Crystal record: KAlC2O6 (R-3)

The starting structure is a guess, made by putting other elements into another crystal's structure, and relaxing or resizing it with learned potentials.

VASP relaxed the cell in r2SCAN, with PBE PAW potentials (C, O, Al, K_sv), a 520 eV cutoff, Gaussian smearing of 0.02 eV. That geometry also served for the hybrid HSE06 (VASP).

Computing times, on virtual CPUs of a shared Intel Xeon server
Method | k-points | One run
r2SCAN (VASP) | 7×7×7 | 3.5 min on 1 CPU
r2SCAN-L (VASP) | 7×7×7 | 2.5 min on 1 CPU
mBJ (VASP) | 7×7×7 | 5.3 min on 1 CPU
HSE06 (VASP) | 4×4×4 | 2.9 min on 12 CPUs
DD-r2SCANH (VASP) | 4×4×4 | 3.4 min on 12 CPUs
RPA@r2SCAN (VASP) | n/a | 57 min on 16 CPUs
HSE06+BSE (VASP) | 6×6×6 | 17 min on 16 CPUs
One run is the wall time to compute the 10-atom cell from scratch, at fixed geometry with those k-points, plus any analysis of its bands, orbitals and charges, which differs between methods. One run of DD-r2SCANH (VASP) leaves out the run for its permittivity. The time of a method with +BSE in its name includes its semilocal bands and screening, but not the run whose gap it borrows. The RPA's time for a cell covers about twenty starts of its program, on the primitive cell and several k-meshes, which count as one run.

The formation energy's elemental references include diamond-cubic C. For the thermal conductivity, force constants were fitted to randomly displaced supercells, with k-meshes of their own, for the phonons' Boltzmann equation with three-phonon, four-phonon and isotope scattering. The crystal is perfect, ordered and at its 0 K volume, and conduction and scattering by electrons are left out. With r2SCAN or PBEsol, half of about 90 measured crystals came within a fifth and nine in ten within a factor of 2, not counting the softest and most anharmonic, for which no value is given. Heat that tunnels between modes is added, by Wigner's formula. Where no program gave Born charges under r2SCAN, PBEsol's were used, which in eleven tests changed a value by up to 4%. A learned potential lacks long-range dipole forces, and is typically 10 to 25% from DFT.

data_KAlC2O6
_symmetry_space_group_name_H-M 'R-3'
_symmetry_Int_Tables_number 148
_cell_length_a 4.71
_cell_length_b 4.71
_cell_length_c 17.754
_cell_angle_alpha 90
_cell_angle_beta 90
_cell_angle_gamma 120
loop_
_atom_site_label
_atom_site_fract_x
_atom_site_fract_y
_atom_site_fract_z
C1 0 0 0.2262
O1 0.433 0.033 0.105
Al1 0 0 0.5
K1 0 0 0

Method | Band gap (eV) | Formation energy (eV/atom) | Volume per atom (Å³) | Mean lattice thermal conductivity at 300 K (W/(m K))
r2SCAN | 5.37 | −2.129 | 11.37 | 5.51
HSE06 | 6.73 | n/a | n/a | n/a

In r2SCAN the gap is indirect; the valence edge is mainly O p; the conduction edge is mainly C p and O p. The hybrid DD-r2SCANH in the program VASP disagrees on the band gap, giving 9.38 eV. Excitons were added by the Bethe-Salpeter equation (HSE06+BSE, in VASP), on PBEsol bands moved rigidly to the gap of HSE06. In tests, such excitons' binding energies lay up to 35% above those of published calculations. The ions are held still. In a polar crystal their screening weakens the real binding, at times severalfold if it is well under 1 eV. The equation's k-mesh and limited bands can put its refractive index 5% off, or 10% near the absorption edge. HSE06's gap is often 1 to 3 eV too narrow in a wide-gap crystal, and about 1 eV in a thin film, which puts the excitons too low by as much, and an index up to 15% too high. In HSE06+BSE, the lowest direct exciton's binding energy is 3.19 eV, the lowest bright exciton's energy is 5.96 eV and the mean refractive index at 589 nm is 1.67. The binding energy counts from the smallest direct gap, and that exciton is dark or weak.

At 0 K, r2SCAN finds no imaginary vibration at the zone centre. The RPA's numerical error is about 5 meV per atom in a crystal with a clear gap and 15 in one without, or at times three times that, so it doesn't resolve smaller differences. In RPA@r2SCAN (VASP), at the r2SCAN geometry, this crystal's formation energy from the elements is −2.109 eV/atom.